Relaxed crystal structures

RbHCl2 (I4/mcm), relaxed in r2SCAN+rVV10:
{"group": "I4/mcm", "cell": {"a": 7.043, "c": 8.15}, "sites": [["Rb", "4a", 0, 0, 0.25], ["H", "4d", 0, 0.5, 0], ["Cl", "8h", 0.1562, 0.6562, 0]]}

Cs2(OH)Cl (P21/m), relaxed in r2SCAN+rVV10:
{"group": "P2_1/m", "cell": {"a": 6.816, "b": 4.661, "c": 9.069, "beta": 108.57}, "sites": [["Cs", "2e", 0.2146, 0.25, 0.3944], ["Cs", "2e", 0.2305, 0.25, 0.9575], ["O", "2e", 0.7946, 0.25, 0.8262], ["H", "2e", 0.6453, 0.25, 0.7855], ["Cl", "2e", 0.6771, 0.25, 0.3029]]}

Cs2(OH)Cl (P21/m), relaxed in r2SCAN+rVV10:
{"group": "P2_1/m", "cell": {"a": 6.816, "b": 5.474, "c": 7.823, "beta": 120.87}, "sites": [["Cs", "2e", 0.1751, 0.25, 0.2893], ["Cs", "2e", 0.2802, 0.25, 0.8718], ["H", "2e", 0.6728, 0.25, 0.7724], ["O", "2e", 0.7556, 0.25, 0.916], ["Cl", "2e", 0.7361, 0.25, 0.4087]]}

Rb3Br2Cl (I4/mmm), relaxed in r2SCAN+rVV10:
{"group": "I4/mmm", "cell": {"a": 4.779, "c": 20.23}, "sites": [["Rb", "2a", 0, 0, 0], ["Rb", "4e", 0, 0, 0.337], ["Br", "4e", 0, 0, 0.1673], ["Cl", "2b", 0, 0, 0.5]]}

Rb3Br2Cl (P4/mmm), relaxed in r2SCAN+rVV10:
{"group": "P4/mmm", "cell": {"a": 4.014, "c": 12.044}, "sites": [["Rb", "2g", 0, 0, 0.1584], ["Rb", "1b", 0, 0, 0.5], ["Cl", "1c", 0.5, 0.5, 0], ["Br", "2h", 0.5, 0.5, 0.3295]]}

RbNa(OH)2 (I4/mcm), relaxed in r2SCAN+rVV10:
{"group": "I4/mcm", "cell": {"a": 6.752, "c": 6.708}, "sites": [["Rb", "4a", 0, 0, 0.25], ["Na", "4b", 0, 0.5, 0.25], ["O", "8h", 0.162, 0.662, 0], ["H", "8h", 0.263, 0.763, 0]]}
